Relaxed structures from a DFT study of Zr at the Σ9 (221)[1-10] symmetric tilt grain boundary in fcc Cu

They can include metastable forms and reference structures, such as a clean host or a free molecule. Learned potentials proposed many of the starting structures, and made any amorphous part.

A periodic cell (Cu159Zr), relaxed in r2SCAN with the first 24 atoms held:
160
Lattice="5.0567 7.5851 0 -5.0567 7.5851 0 0 0 24.3459" pbc="T T T"
Cu 0 0.867 0.545
Cu -2.528 8.452 0.545
Cu 0 8.452 0.545
Cu 2.528 8.452 0.545
Cu -1.264 2.915 1.049
Cu 1.264 2.915 1.049
Cu -1.264 10.5 1.049
Cu 1.264 10.5 1.049
Cu -2.529 5.087 1.557
Cu 0 5.087 1.557
Cu 2.529 5.087 1.557
Cu 0 12.672 1.557
Cu -3.793 8.88 22.789
Cu -1.264 8.88 22.789
Cu 1.264 8.88 22.789
Cu 3.793 8.88 22.789
Cu -2.529 6.708 23.297
Cu 0 6.707 23.297
Cu 2.529 6.708 23.297
Cu 0 14.293 23.297
Cu -1.264 4.66 23.801
Cu 1.264 4.66 23.801
Cu -1.264 12.245 23.801
Cu 1.264 12.245 23.801
Cu -3.789 7.135 2.2
Cu -1.261 7.131 2.195
Cu 1.268 7.136 2.201
Cu 3.796 7.139 2.204
Cu 0.009 9.25 2.841
Cu -2.525 9.25 2.84
Cu 0.007 1.666 2.852
Cu 2.536 9.251 2.852
Cu -1.257 3.795 3.377
Cu 1.27 3.797 3.374
Cu -1.257 11.384 3.365
Cu 1.272 11.381 3.374
Cu -2.519 5.885 3.967
Cu 0.008 5.886 3.968
Cu 2.537 5.892 3.966
Cu 0.009 13.476 3.965
Cu -3.782 7.976 4.596
Cu -1.253 7.975 4.569
Cu 1.276 7.976 4.598
Cu 3.804 7.98 4.605
Cu 0.012 2.514 5.182
Cu -2.515 10.093 5.154
Cu 0.012 10.093 5.155
Cu 2.543 10.099 5.183
Cu 1.277 4.623 5.741
Cu -1.249 12.211 5.728
Cu 1.281 12.208 5.74
Cu -1.25 4.618 5.756
Cu -2.499 6.716 6.35
Cu 0.006 6.715 6.351
Cu 2.545 6.714 6.365
Cu 0.019 14.299 6.364
Cu -1.246 8.796 6.922
Cu -3.778 8.806 6.96
Cu 1.286 8.806 6.963
Cu 3.811 8.81 6.977
Cu 0.019 3.351 7.539
Cu -2.511 10.924 7.475
Cu 0.022 10.925 7.474
Cu 2.548 10.935 7.538
Cu 1.252 5.473 8.103
Cu -1.241 13.041 8.107
Cu 1.323 13.058 8.1
Cu -1.241 5.448 8.158
Cu -2.508 7.522 8.755
Cu 0.026 7.522 8.755
Cu 2.552 7.517 8.775
Cu 0.025 15.102 8.772
Cu -1.236 9.64 9.231
Cu -1.237 2.071 9.306
Cu 1.292 2.076 9.296
Cu 1.292 9.662 9.298
Cu 2.485 4.218 9.763
Cu 0.102 11.802 9.76
Cu -2.477 4.204 9.931
Cu 0.009 4.204 9.934
Cu -3.771 6.212 10.612
Cu 1.301 6.212 10.617
Cu 3.822 6.161 10.616
Cu -1.236 6.261 10.611
Cu 0.02 0.79 11.097
Cu -2.509 8.411 11.078
Cu 0.058 8.411 11.078
Cu 2.584 8.376 11.1
Cu -1.228 2.862 11.629
Cu 1.206 2.863 11.624
Cu 1.395 10.451 11.626
Zr -1.229 10.734 11.671
Cu -2.517 6.71 12.715
Cu 0.017 6.711 12.715
Cu 2.552 6.669 12.733
Cu 0.009 14.253 12.731
Cu 1.302 4.645 13.219
Cu -1.249 4.658 13.196
Cu 1.257 12.229 13.225
Cu -1.249 12.339 13.566
Cu 0.005 2.501 13.764
Cu 2.568 10.086 13.764
Cu -2.559 10.103 13.861
Cu 0.077 10.1 13.867
Cu -3.775 8.022 14.399
Cu 1.281 8.019 14.401
Cu 3.81 8.012 14.403
Cu -1.247 8.053 14.383
Cu -2.498 5.917 15.032
Cu -0.001 5.917 15.032
Cu 2.491 5.959 15.129
Cu 0.066 13.546 15.129
Cu -1.248 3.786 15.569
Cu 1.268 3.8 15.607
Cu 1.292 11.387 15.611
Cu -1.248 11.35 15.713
Cu 0.019 1.686 16.177
Cu -2.516 9.256 16.217
Cu 0.015 9.254 16.219
Cu 2.538 9.271 16.176
Cu -3.76 7.191 16.837
Cu -1.253 7.176 16.809
Cu 1.255 7.189 16.837
Cu 3.804 7.191 16.834
Cu -2.512 5.057 17.383
Cu 0.007 5.057 17.382
Cu 2.536 5.063 17.425
Cu 0.017 12.649 17.425
Cu -1.253 2.943 17.957
Cu 1.277 2.944 17.973
Cu -1.254 10.518 18.016
Cu 1.273 10.529 17.973
Cu 0.011 0.86 18.592
Cu -2.514 8.437 18.609
Cu 0.004 8.436 18.61
Cu 2.536 8.445 18.592
Cu -3.78 6.335 19.182
Cu -1.256 6.329 19.17
Cu 1.269 6.334 19.181
Cu 3.801 6.34 19.19
Cu -2.521 4.202 19.736
Cu 0.007 4.203 19.736
Cu 2.535 4.205 19.76
Cu 0.009 11.79 19.76
Cu -1.259 2.114 20.368
Cu 1.27 2.112 20.371
Cu -1.259 9.696 20.392
Cu 1.269 9.697 20.372
Cu 0.006 0.022 20.974
Cu -2.523 7.602 20.977
Cu 0.004 7.602 20.977
Cu 2.533 7.607 20.975
Cu -1.261 5.465 21.492
Cu 1.267 5.468 21.498
Cu -1.26 13.056 21.505
Cu 1.27 13.053 21.499
Cu 0.001 3.35 22.137
Cu -2.529 10.934 22.148
Cu 0.004 10.934 22.148
Cu 2.53 10.935 22.138

A slab (Cu159Zr), relaxed in r2SCAN with the first 24 atoms held:
160
Lattice="5.0567 7.5851 0 -5.0567 7.5851 0 0 0 36.21" pbc="T T F"
Cu -3.795 8.882 16.549
Cu -1.267 8.882 16.549
Cu 1.262 8.882 16.549
Cu 3.79 8.882 16.549
Cu -2.531 6.708 17.066
Cu -0.002 6.707 17.066
Cu 2.526 6.708 17.066
Cu -0.002 14.293 17.066
Cu -1.267 4.665 17.564
Cu 1.262 4.665 17.564
Cu -1.267 12.25 17.564
Cu 1.262 12.25 17.564
Cu -0.002 0.872 18.65
Cu -2.531 8.457 18.65
Cu -0.002 8.457 18.65
Cu 2.526 8.457 18.65
Cu -1.267 2.915 19.148
Cu 1.262 2.915 19.148
Cu -1.267 10.5 19.148
Cu 1.262 10.5 19.148
Cu -2.531 5.089 19.665
Cu -0.002 5.089 19.665
Cu 2.526 5.089 19.665
Cu -0.002 12.674 19.665
Cu -2.526 6.701 6.481
Cu 0.002 6.701 6.481
Cu 2.531 6.701 6.481
Cu 0.002 14.286 6.481
Cu -1.262 4.629 6.992
Cu 1.267 4.629 6.992
Cu -1.262 12.214 6.991
Cu 1.267 12.215 6.992
Cu 0.003 2.544 7.544
Cu -2.526 10.129 7.544
Cu 0.003 10.129 7.544
Cu 2.531 10.129 7.545
Cu -3.79 8.055 8.107
Cu -1.262 8.055 8.107
Cu 1.267 8.055 8.108
Cu 3.795 8.055 8.108
Cu -2.526 5.918 8.775
Cu 0.003 5.918 8.775
Cu 2.531 5.918 8.775
Cu 0.003 13.503 8.775
Cu -1.262 3.784 9.339
Cu 1.267 3.784 9.338
Cu -1.262 11.369 9.338
Cu 1.266 11.369 9.338
Cu 0.003 1.676 9.928
Cu -2.526 9.261 9.927
Cu 0.003 9.261 9.927
Cu 2.531 9.261 9.928
Cu -3.791 7.174 10.537
Cu -1.262 7.174 10.537
Cu 1.266 7.174 10.537
Cu 3.794 7.174 10.537
Cu -2.528 5.055 11.121
Cu 0.001 5.055 11.121
Cu 2.529 5.055 11.121
Cu 0.001 12.64 11.121
Cu -1.264 2.941 11.711
Cu 1.265 2.941 11.711
Cu -1.264 10.525 11.711
Cu 1.265 10.526 11.711
Cu 0 0.848 12.33
Cu -2.528 8.432 12.33
Cu 0 8.433 12.33
Cu 2.529 8.433 12.33
Cu -3.792 6.33 12.911
Cu -1.263 6.329 12.911
Cu 1.265 6.33 12.911
Cu 3.794 6.33 12.912
Cu -2.528 4.203 13.487
Cu 0 4.203 13.487
Cu 2.529 4.203 13.486
Cu 0 11.789 13.486
Cu -1.264 2.109 14.118
Cu 1.265 2.109 14.117
Cu -1.264 9.693 14.116
Cu 1.264 9.694 14.117
Cu 0 0.018 14.721
Cu -2.529 7.602 14.721
Cu -0.001 7.602 14.721
Cu 2.527 7.603 14.721
Cu -1.265 5.471 15.247
Cu 1.263 5.471 15.246
Cu -1.265 13.056 15.247
Cu 1.263 13.056 15.247
Cu 0 3.353 15.891
Cu -2.529 10.938 15.889
Cu -0.001 10.938 15.889
Cu 2.527 10.938 15.89
Cu -3.795 7.145 20.324
Cu -1.265 7.143 20.317
Cu 1.264 7.146 20.325
Cu 3.791 7.145 20.327
Cu -0.002 1.677 20.969
Cu -2.531 9.262 20.965
Cu 0 9.262 20.965
Cu 2.529 9.263 20.969
Cu -1.266 3.808 21.499
Cu 1.261 3.809 21.493
Cu -1.266 11.397 21.485
Cu 1.264 11.395 21.491
Cu -2.528 5.901 22.095
Cu -0.002 5.901 22.094
Cu 2.527 5.902 22.1
Cu 0 13.487 22.099
Cu -3.795 7.996 22.729
Cu -1.264 7.993 22.716
Cu 1.267 7.995 22.729
Cu 3.793 7.996 22.735
Cu -0.001 2.537 23.31
Cu -2.527 10.126 23.292
Cu 0.001 10.126 23.293
Cu 2.531 10.122 23.311
Cu -1.264 4.642 23.891
Cu 1.263 4.642 23.884
Cu -1.264 12.231 23.882
Cu 1.266 12.227 23.884
Cu -2.529 6.735 24.496
Cu 0.001 6.735 24.496
Cu 2.535 6.733 24.515
Cu -0.005 14.318 24.514
Cu -3.798 8.842 25.09
Cu 1.27 8.841 25.089
Cu 3.793 8.843 25.111
Cu -1.264 8.85 25.065
Cu -0.001 3.383 25.685
Cu -2.531 10.96 25.657
Cu 0.004 10.961 25.657
Cu 2.531 10.968 25.685
Cu -1.262 5.483 26.291
Cu 1.26 5.482 26.277
Cu -1.261 13.044 26.331
Cu 1.273 13.068 26.278
Cu -2.52 7.595 26.861
Cu -0.002 7.596 26.861
Cu 2.553 7.553 26.926
Cu -0.02 15.138 26.927
Cu 1.248 2.102 27.429
Cu -1.263 9.702 27.417
Cu 1.285 9.687 27.428
Cu -1.262 2.126 27.459
Cu 2.463 4.203 28.041
Cu 0.071 11.788 28.042
Cu -2.506 4.268 28.112
Cu -0.018 4.268 28.112
Cu -3.72 6.355 28.668
Cu -1.262 6.364 28.677
Cu 1.196 6.356 28.668
Zr 3.795 6.165 29.146
Cu -2.517 8.464 29.232
Cu -0.008 8.464 29.231
Cu 0.042 0.902 29.266
Cu 2.489 8.487 29.265
Cu -1.263 10.588 29.704
Cu -1.262 2.921 29.761
Cu 1.28 2.976 29.756
Cu 1.252 10.561 29.757

A slab (Cu159Zr), relaxed in r2SCAN with the first 24 atoms held:
160
Lattice="5.0567 7.5851 0 -5.0567 7.5851 0 0 0 36.21" pbc="T T F"
Cu -3.795 8.882 16.549
Cu -1.267 8.882 16.549
Cu 1.262 8.882 16.549
Cu 3.79 8.882 16.549
Cu -2.531 6.708 17.066
Cu -0.002 6.707 17.066
Cu 2.526 6.708 17.066
Cu -0.002 14.293 17.066
Cu -1.267 4.665 17.564
Cu 1.262 4.665 17.564
Cu -1.267 12.25 17.564
Cu 1.262 12.25 17.564
Cu -0.002 0.872 18.65
Cu -2.531 8.457 18.65
Cu -0.002 8.457 18.65
Cu 2.526 8.457 18.65
Cu -1.267 2.915 19.148
Cu 1.262 2.915 19.148
Cu -1.267 10.5 19.148
Cu 1.262 10.5 19.148
Cu -2.531 5.089 19.665
Cu -0.002 5.089 19.665
Cu 2.526 5.089 19.665
Cu -0.002 12.674 19.665
Cu -2.524 6.7 6.479
Cu 0.004 6.7 6.478
Cu 2.532 6.7 6.478
Cu 0.004 14.286 6.48
Cu -1.26 4.629 6.99
Cu 1.269 4.629 6.989
Cu -1.26 12.215 6.991
Cu 1.268 12.214 6.991
Cu 0.004 2.543 7.543
Cu -2.524 10.129 7.543
Cu 0.004 10.129 7.544
Cu 2.533 10.129 7.543
Cu -3.788 8.055 8.106
Cu -1.26 8.054 8.106
Cu 1.268 8.055 8.105
Cu 3.796 8.054 8.107
Cu -2.524 5.918 8.774
Cu 0.005 5.918 8.773
Cu 2.533 5.918 8.774
Cu 0.004 13.503 8.774
Cu -1.26 3.784 9.337
Cu 1.268 3.784 9.337
Cu -1.26 11.369 9.338
Cu 1.268 11.368 9.338
Cu 0.004 1.675 9.926
Cu -2.524 9.26 9.926
Cu 0.004 9.26 9.926
Cu 2.532 9.261 9.926
Cu -3.789 7.174 10.535
Cu -1.261 7.174 10.536
Cu 1.267 7.175 10.535
Cu 3.796 7.174 10.536
Cu -2.526 5.054 11.12
Cu 0.002 5.054 11.12
Cu 2.531 5.055 11.121
Cu 0.002 12.64 11.121
Cu -1.263 2.94 11.71
Cu 1.266 2.94 11.71
Cu -1.263 10.525 11.711
Cu 1.265 10.525 11.71
Cu 0.001 0.848 12.329
Cu -2.527 8.433 12.33
Cu 0.001 8.433 12.33
Cu 2.53 8.433 12.329
Cu -3.791 6.329 12.91
Cu -1.262 6.329 12.911
Cu 1.266 6.329 12.91
Cu 3.794 6.33 12.912
Cu -2.528 4.202 13.486
Cu 0.001 4.203 13.486
Cu 2.529 4.203 13.486
Cu 0.001 11.788 13.487
Cu -1.264 2.108 14.117
Cu 1.264 2.109 14.117
Cu -1.263 9.694 14.117
Cu 1.265 9.694 14.117
Cu 0 0.018 14.721
Cu -2.529 7.602 14.72
Cu 0 7.602 14.721
Cu 2.528 7.603 14.721
Cu -1.265 5.471 15.246
Cu 1.263 5.471 15.246
Cu -1.265 13.056 15.247
Cu 1.263 13.056 15.246
Cu -0.001 3.353 15.89
Cu -2.53 10.938 15.889
Cu -0.001 10.938 15.889
Cu 2.528 10.938 15.89
Cu -3.795 7.144 20.325
Cu -1.265 7.144 20.305
Cu 1.264 7.144 20.323
Cu 3.791 7.145 20.33
Cu -0.002 1.675 20.97
Cu -2.53 9.26 20.967
Cu 0 9.261 20.967
Cu 2.529 9.26 20.97
Cu -1.265 3.805 21.491
Cu 1.263 3.808 21.491
Cu -1.264 11.394 21.49
Cu 1.265 11.392 21.491
Cu -2.524 5.904 22.086
Cu -0.003 5.903 22.086
Cu 2.53 5.902 22.099
Cu -0.001 13.487 22.099
Cu -3.793 7.994 22.733
Cu -1.263 7.985 22.713
Cu 1.267 7.994 22.733
Cu 3.794 7.994 22.742
Cu 0.003 2.533 23.307
Cu -2.526 10.12 23.299
Cu 0.002 10.121 23.299
Cu 2.529 10.118 23.307
Cu -1.262 4.641 23.874
Cu 1.259 4.647 23.868
Cu -1.262 12.228 23.884
Cu 1.274 12.233 23.868
Cu -2.531 6.722 24.498
Cu 0.008 6.722 24.498
Cu 2.532 6.728 24.517
Cu 0.001 14.314 24.517
Cu -3.784 8.847 25.105
Cu -1.26 8.82 25.075
Cu 1.263 8.847 25.105
Cu 3.796 8.847 25.108
Cu -0.005 3.4 25.668
Cu -2.537 10.973 25.662
Cu 0.018 10.973 25.661
Cu 2.545 10.985 25.668
Cu 1.284 5.447 26.293
Cu -1.26 5.477 26.289
Cu -1.259 13.035 26.317
Cu 1.255 13.033 26.292
Cu -2.573 7.525 26.881
Cu 0.055 7.525 26.881
Cu 2.548 7.566 26.896
Cu -0.01 15.152 26.896
Cu -1.259 2.147 27.444
Cu 1.183 2.135 27.428
Cu 1.357 9.719 27.427
Zr -1.259 9.683 27.698
Cu -2.515 4.307 28.128
Cu -0.003 4.307 28.128
Cu 2.508 4.373 28.192
Cu 0.031 11.959 28.191
Cu -3.774 6.4 28.713
Cu -1.26 6.404 28.692
Cu 1.256 6.4 28.712
Cu 3.798 6.388 28.731
Cu -0.006 0.865 29.255
Cu 2.543 8.45 29.254
Cu -2.545 8.367 29.562
Cu 0.025 8.367 29.563
Cu -1.26 2.942 29.737
Cu 1.298 2.91 29.718
Cu 1.24 10.495 29.718
Cu -1.259 10.621 30.037

A slab (Cu159Zr), relaxed in r2SCAN with the first 24 atoms held:
160
Lattice="5.0567 7.5851 0 -5.0567 7.5851 0 0 0 36.21" pbc="T T F"
Cu -3.795 8.882 16.549
Cu -1.267 8.882 16.549
Cu 1.262 8.882 16.549
Cu 3.79 8.882 16.549
Cu -2.531 6.708 17.066
Cu -0.002 6.707 17.066
Cu 2.526 6.708 17.066
Cu -0.002 14.293 17.066
Cu -1.267 4.665 17.564
Cu 1.262 4.665 17.564
Cu -1.267 12.25 17.564
Cu 1.262 12.25 17.564
Cu -0.002 0.872 18.65
Cu -2.531 8.457 18.65
Cu -0.002 8.457 18.65
Cu 2.526 8.457 18.65
Cu -1.267 2.915 19.148
Cu 1.262 2.915 19.148
Cu -1.267 10.5 19.148
Cu 1.262 10.5 19.148
Cu -2.531 5.089 19.665
Cu -0.002 5.089 19.665
Cu 2.526 5.089 19.665
Cu -0.002 12.674 19.665
Cu -2.527 6.701 6.481
Cu 0.002 6.701 6.481
Cu 2.53 6.701 6.482
Cu 0.001 14.286 6.481
Cu -1.262 4.629 6.991
Cu 1.266 4.629 6.991
Cu -1.263 12.214 6.991
Cu 1.266 12.214 6.991
Cu 0.002 2.544 7.544
Cu -2.527 10.129 7.545
Cu 0.002 10.129 7.545
Cu 2.53 10.129 7.544
Cu -3.791 8.055 8.107
Cu -1.262 8.055 8.107
Cu 1.266 8.055 8.108
Cu 3.794 8.055 8.108
Cu -2.526 5.918 8.775
Cu 0.002 5.918 8.775
Cu 2.53 5.918 8.775
Cu 0.002 13.503 8.775
Cu -1.262 3.784 9.338
Cu 1.266 3.784 9.338
Cu -1.263 11.369 9.338
Cu 1.265 11.369 9.338
Cu 0.002 1.676 9.928
Cu -2.527 9.261 9.927
Cu 0.002 9.261 9.928
Cu 2.53 9.261 9.928
Cu -3.791 7.174 10.537
Cu -1.263 7.174 10.537
Cu 1.265 7.174 10.537
Cu 3.794 7.174 10.537
Cu -2.528 5.055 11.121
Cu 0 5.055 11.121
Cu 2.528 5.054 11.121
Cu 0 12.64 11.121
Cu -1.264 2.94 11.711
Cu 1.264 2.941 11.711
Cu -1.264 10.525 11.711
Cu 1.263 10.525 11.711
Cu -0.001 0.847 12.33
Cu -2.529 8.433 12.33
Cu 0 8.432 12.33
Cu 2.528 8.433 12.33
Cu -3.792 6.329 12.911
Cu -1.264 6.329 12.911
Cu 1.265 6.329 12.911
Cu 3.792 6.329 12.911
Cu -2.529 4.203 13.486
Cu 0 4.203 13.487
Cu 2.528 4.203 13.486
Cu -0.001 11.788 13.487
Cu -1.264 2.109 14.117
Cu 1.263 2.108 14.117
Cu -1.264 9.693 14.117
Cu 1.263 9.694 14.117
Cu -0.002 0.017 14.721
Cu -2.53 7.602 14.721
Cu -0.001 7.602 14.722
Cu 2.528 7.603 14.72
Cu -1.266 5.471 15.247
Cu 1.264 5.471 15.247
Cu -1.266 13.056 15.247
Cu 1.262 13.056 15.247
Cu -0.001 3.353 15.889
Cu -2.53 10.938 15.889
Cu -0.002 10.938 15.889
Cu 2.527 10.937 15.889
Cu -3.794 7.144 20.323
Cu -1.266 7.144 20.323
Cu 1.263 7.146 20.328
Cu 3.791 7.146 20.328
Cu -0.003 1.676 20.969
Cu -2.53 9.261 20.966
Cu 0.001 9.261 20.969
Cu 2.527 9.261 20.972
Cu -1.268 3.811 21.494
Cu 1.264 3.814 21.485
Cu -1.266 11.399 21.484
Cu 1.266 11.396 21.493
Cu -2.529 5.905 22.098
Cu -0.001 5.906 22.099
Cu 2.527 5.904 22.097
Cu -0.001 13.491 22.099
Cu -3.795 7.996 22.729
Cu -1.263 7.995 22.73
Cu 1.268 7.996 22.744
Cu 3.788 7.996 22.744
Cu 0.001 2.541 23.293
Cu -2.527 10.129 23.295
Cu 0 10.125 23.293
Cu 2.529 10.12 23.316
Cu -1.266 4.647 23.883
Cu 1.262 4.641 23.87
Cu -1.261 12.226 23.869
Cu 1.266 12.231 23.883
Cu -2.528 6.739 24.51
Cu 0.001 6.74 24.514
Cu 2.53 6.719 24.535
Cu 0.001 14.326 24.513
Cu 1.268 8.84 25.122
Cu 3.792 8.841 25.121
Cu -3.782 8.867 25.084
Cu -1.271 8.866 25.084
Cu -0.006 3.378 25.654
Cu -2.528 10.985 25.676
Cu 0.008 10.961 25.654
Cu 2.53 10.975 25.682
Cu 1.219 5.433 26.277
Cu -1.275 5.466 26.298
Cu -1.216 13.018 26.277
Cu 1.277 13.051 26.297
Cu -4.982 7.583 26.871
Cu -2.526 7.594 26.878
Cu -0.07 7.582 26.873
Zr 2.532 7.503 27.312
Cu 1.27 2.164 27.442
Cu -1.267 9.749 27.442
Cu -1.231 2.244 27.454
Cu 1.234 9.828 27.456
Cu 0.006 4.33 28.139
Cu 2.528 4.354 28.122
Cu -0.005 11.916 28.139
Cu -2.528 4.312 28.151
Cu -3.788 6.373 28.704
Cu -1.27 6.373 28.705
Cu -0.064 0.844 29.204
Cu 1.224 6.207 29.198
Cu 3.831 6.204 29.203
Cu 0.062 8.43 29.206
Cu -2.528 8.471 29.214
Cu 1.26 2.95 29.731
Cu -1.261 10.536 29.731
Cu -1.266 2.94 29.754
Cu 2.527 8.361 29.779
Cu 1.266 10.527 29.754

A slab (Cu159Zr), relaxed in r2SCAN with the first 24 atoms held:
160
Lattice="5.0567 7.5851 0 -5.0567 7.5851 0 0 0 36.21" pbc="T T F"
Cu -3.795 8.882 16.549
Cu -1.267 8.882 16.549
Cu 1.262 8.882 16.549
Cu 3.79 8.882 16.549
Cu -2.531 6.708 17.066
Cu -0.002 6.707 17.066
Cu 2.526 6.708 17.066
Cu -0.002 14.293 17.066
Cu -1.267 4.665 17.564
Cu 1.262 4.665 17.564
Cu -1.267 12.25 17.564
Cu 1.262 12.25 17.564
Cu -0.002 0.872 18.65
Cu -2.531 8.457 18.65
Cu -0.002 8.457 18.65
Cu 2.526 8.457 18.65
Cu -1.267 2.915 19.148
Cu 1.262 2.915 19.148
Cu -1.267 10.5 19.148
Cu 1.262 10.5 19.148
Cu -2.531 5.089 19.665
Cu -0.002 5.089 19.665
Cu 2.526 5.089 19.665
Cu -0.002 12.674 19.665
Cu -2.526 6.7 6.482
Cu 0.002 6.7 6.481
Cu 2.531 6.7 6.482
Cu 0.002 14.286 6.482
Cu -1.262 4.629 6.992
Cu 1.267 4.629 6.991
Cu -1.262 12.214 6.992
Cu 1.267 12.214 6.992
Cu 0.003 2.543 7.545
Cu -2.526 10.129 7.545
Cu 0.002 10.129 7.545
Cu 2.531 10.129 7.546
Cu -3.79 8.055 8.108
Cu -1.262 8.055 8.108
Cu 1.267 8.055 8.108
Cu 3.795 8.055 8.108
Cu -2.526 5.917 8.775
Cu 0.003 5.918 8.775
Cu 2.531 5.918 8.775
Cu 0.003 13.503 8.775
Cu -1.262 3.784 9.339
Cu 1.267 3.784 9.338
Cu -1.262 11.369 9.339
Cu 1.266 11.369 9.339
Cu 0.003 1.675 9.928
Cu -2.526 9.261 9.928
Cu 0.002 9.261 9.928
Cu 2.531 9.261 9.928
Cu -3.791 7.174 10.537
Cu -1.263 7.174 10.537
Cu 1.266 7.174 10.537
Cu 3.794 7.174 10.537
Cu -2.528 5.054 11.121
Cu 0.001 5.055 11.121
Cu 2.529 5.055 11.121
Cu 0.001 12.64 11.121
Cu -1.264 2.94 11.711
Cu 1.264 2.94 11.711
Cu -1.264 10.525 11.711
Cu 1.265 10.525 11.712
Cu 0 0.848 12.33
Cu -2.528 8.433 12.33
Cu 0 8.433 12.33
Cu 2.529 8.432 12.33
Cu -3.792 6.329 12.912
Cu -1.263 6.33 12.912
Cu 1.265 6.33 12.911
Cu 3.793 6.329 12.911
Cu -2.528 4.203 13.487
Cu 0 4.203 13.487
Cu 2.529 4.203 13.486
Cu 0 11.788 13.487
Cu -1.264 2.109 14.117
Cu 1.264 2.109 14.117
Cu -1.264 9.694 14.117
Cu 1.265 9.694 14.118
Cu -0.001 0.018 14.721
Cu -2.529 7.602 14.721
Cu -0.001 7.603 14.722
Cu 2.528 7.602 14.722
Cu -1.265 5.471 15.247
Cu 1.264 5.471 15.246
Cu -1.265 13.056 15.247
Cu 1.263 13.056 15.247
Cu -0.001 3.353 15.89
Cu -2.529 10.938 15.889
Cu -0.001 10.938 15.89
Cu 2.527 10.938 15.89
Cu -3.795 7.145 20.322
Cu -1.264 7.145 20.323
Cu 1.263 7.145 20.323
Cu 3.791 7.144 20.322
Cu -0.001 1.679 20.968
Cu -2.53 9.262 20.968
Cu -0.002 9.264 20.968
Cu 2.527 9.262 20.965
Cu -1.264 3.809 21.491
Cu 1.264 3.809 21.494
Cu -1.266 11.394 21.494
Cu 1.262 11.394 21.491
Cu -2.529 5.905 22.089
Cu 0.001 5.902 22.097
Cu 2.527 5.901 22.098
Cu -0.003 13.487 22.097
Cu -3.794 7.995 22.728
Cu -1.263 7.996 22.728
Cu 1.265 7.996 22.725
Cu 3.792 7.995 22.724
Cu 0.002 2.537 23.306
Cu -2.527 10.121 23.307
Cu 0 10.123 23.306
Cu 2.529 10.12 23.3
Cu -1.266 4.645 23.872
Cu 1.266 4.641 23.888
Cu -1.266 12.226 23.888
Cu 1.267 12.231 23.872
Cu -2.527 6.743 24.502
Cu 0.002 6.736 24.505
Cu 2.53 6.734 24.505
Cu 0 14.321 24.504
Cu -3.79 8.845 25.097
Cu -1.266 8.845 25.097
Cu 1.264 8.842 25.091
Cu 3.793 8.842 25.091
Cu 0.003 3.378 25.669
Cu -2.527 10.962 25.686
Cu 0 10.964 25.669
Cu 2.53 10.971 25.661
Cu -1.266 5.473 26.264
Cu 1.265 5.474 26.286
Cu -1.261 13.059 26.285
Cu 1.27 13.057 26.264
Cu -5.052 7.582 26.885
Cu -2.526 7.576 26.927
Cu -0.001 7.583 26.885
Cu 2.531 7.573 26.889
Cu -1.269 2.129 27.424
Cu 1.277 9.714 27.424
Cu 1.281 2.104 27.473
Cu -1.274 9.691 27.473
Cu 0.005 4.232 28.054
Cu -2.525 4.265 28.09
Cu 2.531 4.261 28.098
Cu 0.001 11.817 28.053
Cu -3.837 6.275 28.666
Cu -1.211 6.275 28.667
Cu 1.272 6.319 28.692
Cu 3.792 6.318 28.693
Cu -0.066 0.849 29.236
Cu 0.073 8.434 29.236
Cu 2.532 8.424 29.235
Zr -2.525 8.357 29.644
Cu -1.27 2.932 29.726
Cu 1.276 10.517 29.727
Cu 1.233 3.051 29.794
Cu -1.229 10.638 29.794
